Relaxed structures: Fm-3m Cu(111) on R-3m RbLaO2(0001)

9 cells of Cu(111) on 4 of RbLaO2(0001), with [1-10] along [1-210]; the film is strained by −1.7% and −1.7% in the plane and +1.2% along its normal. The learned potential PET-MAD placed the film on the substrate, for up to three pairs of terminations. DFT then relaxed up to 6 Å on each side of the interface, with the rest of the substrate held and the rest of the film rigid, and the same atoms of each slab alone.

The interface (Cu54La12O24Rb12), relaxed in r2SCAN+rVV10:
102
Lattice="-7.4447 0 0 3.7224 -6.4473 0 0 0 46.08" pbc="T T F"
Rb -2.057 -3.338 6.785
Rb -3.918 -0.114 6.785
O -0.117 -4.365 8.554
O -1.978 -1.141 8.554
O -3.67 -4.267 8.746
O -5.531 -1.044 8.746
La 1.859 -5.37 9.68
La -0.002 -2.147 9.68
La -1.881 -5.38 9.913
La -3.742 -2.157 9.913
O 1.795 -3.263 10.972
O -0.067 -0.04 10.972
O 0.04 -6.423 11.055
O -1.821 -3.199 11.055
Rb -3.722 -4.298 13.026
Rb 0 -4.298 13.026
Rb -5.583 -1.075 13.026
Rb -1.861 -1.075 13.026
O -1.861 -5.373 15.079
O 1.861 -5.373 15.079
O -3.722 -2.149 15.079
O 0 -2.149 15.079
La -1.861 -3.224 16.271
La 1.861 -3.224 16.271
La -3.722 0 16.271
La 0 0 16.271
O -3.722 -4.298 17.462
O 0 -4.298 17.462
O -5.583 -1.075 17.462
O -1.861 -1.075 17.462
Rb -1.861 -5.373 19.516
Rb 1.861 -5.373 19.516
Rb -3.722 -2.149 19.516
Rb 0 -2.149 19.516
O -1.913 -3.254 21.476
O -3.774 -0.03 21.476
O -3.663 -6.414 21.569
O -5.524 -3.19 21.569
La 0.005 -4.296 22.623
La -1.856 -1.073 22.624
La -3.733 -4.306 22.869
La -5.595 -1.083 22.87
O 1.785 -5.418 23.76
O -0.076 -2.194 23.76
O -1.752 -5.311 23.932
O -3.614 -2.087 23.932
Rb 0.157 -6.354 25.776
Rb -1.706 -3.133 25.774
Cu -3.565 -4.331 29.027
Cu 1.395 -4.332 29.026
Cu -4.805 -2.182 29.022
Cu 0.155 -2.183 29.03
Cu -6.046 -0.031 29.024
Cu -1.086 -0.034 29.025
Cu -1.084 -4.334 29.056
Cu -2.328 -2.18 29.06
Cu -3.567 -0.034 29.076
Cu -3.57 -5.762 31.093
Cu -1.092 -5.763 31.114
Cu 1.397 -5.76 31.106
Cu -4.81 -3.612 31.093
Cu -2.331 -3.614 31.11
Cu 0.154 -3.612 31.102
Cu -6.05 -1.463 31.092
Cu -3.573 -1.467 31.115
Cu -1.086 -1.462 31.103
Cu -2.333 -5.045 33.179
Cu 0.15 -5.043 33.178
Cu 2.632 -5.043 33.174
Cu -3.574 -2.896 33.179
Cu -1.091 -2.894 33.177
Cu 1.391 -2.894 33.172
Cu -4.815 -0.746 33.179
Cu -2.331 -0.745 33.178
Cu 0.15 -0.745 33.172
Cu -3.562 -4.333 35.25
Cu -1.081 -4.333 35.25
Cu 1.401 -4.333 35.25
Cu -4.803 -2.184 35.25
Cu -2.321 -2.184 35.25
Cu 0.16 -2.184 35.25
Cu -6.044 -0.035 35.25
Cu -3.562 -0.035 35.25
Cu -1.081 -0.035 35.25
Cu -3.566 -5.772 37.303
Cu -1.085 -5.772 37.303
Cu 1.397 -5.772 37.303
Cu -4.807 -3.623 37.303
Cu -2.326 -3.623 37.303
Cu 0.156 -3.623 37.303
Cu -6.048 -1.474 37.303
Cu -3.566 -1.474 37.303
Cu -1.085 -1.474 37.303
Cu -2.325 -5.054 39.358
Cu 0.157 -5.054 39.358
Cu 2.639 -5.054 39.358
Cu -3.565 -2.905 39.358
Cu -1.084 -2.905 39.358
Cu 1.398 -2.905 39.358
Cu -4.806 -0.756 39.358
Cu -2.325 -0.756 39.358
Cu 0.157 -0.756 39.358

The strained slab of Fm-3m Cu(111) alone (Cu54), relaxed in r2SCAN+rVV10:
54
Lattice="-7.4447 0 0 3.7224 -6.4473 0 0 0 24" pbc="T T F"
Cu -3.57 -4.326 6.827
Cu -1.089 -4.326 6.827
Cu 1.393 -4.326 6.827
Cu -4.811 -2.177 6.827
Cu -2.329 -2.176 6.827
Cu 0.152 -2.176 6.827
Cu -6.052 -0.028 6.827
Cu -3.57 -0.027 6.827
Cu -1.089 -0.027 6.827
Cu -3.572 -5.758 8.886
Cu -1.091 -5.757 8.887
Cu 1.391 -5.757 8.887
Cu -4.813 -3.609 8.886
Cu -2.331 -3.608 8.887
Cu 0.15 -3.608 8.887
Cu -6.053 -1.459 8.887
Cu -3.572 -1.459 8.887
Cu -1.091 -1.459 8.887
Cu -2.333 -5.04 10.957
Cu 0.148 -5.04 10.957
Cu 2.63 -5.04 10.956
Cu -3.574 -2.891 10.957
Cu -1.092 -2.891 10.957
Cu 1.389 -2.891 10.957
Cu -4.815 -0.741 10.957
Cu -2.333 -0.742 10.957
Cu 0.148 -0.742 10.957
Cu -3.567 -4.326 13.026
Cu -1.086 -4.326 13.026
Cu 1.396 -4.326 13.026
Cu -4.808 -2.177 13.026
Cu -2.326 -2.177 13.026
Cu 0.155 -2.177 13.026
Cu -6.049 -0.028 13.026
Cu -3.567 -0.028 13.026
Cu -1.086 -0.028 13.026
Cu -3.572 -5.764 15.079
Cu -1.09 -5.764 15.079
Cu 1.392 -5.764 15.079
Cu -4.812 -3.615 15.079
Cu -2.331 -3.615 15.079
Cu 0.151 -3.615 15.079
Cu -6.053 -1.466 15.079
Cu -3.572 -1.466 15.079
Cu -1.09 -1.466 15.079
Cu -2.33 -5.046 17.134
Cu 0.152 -5.046 17.134
Cu 2.634 -5.046 17.134
Cu -3.57 -2.897 17.134
Cu -1.089 -2.897 17.134
Cu 1.393 -2.897 17.134
Cu -4.811 -0.748 17.134
Cu -2.33 -0.748 17.134
Cu 0.152 -0.748 17.134
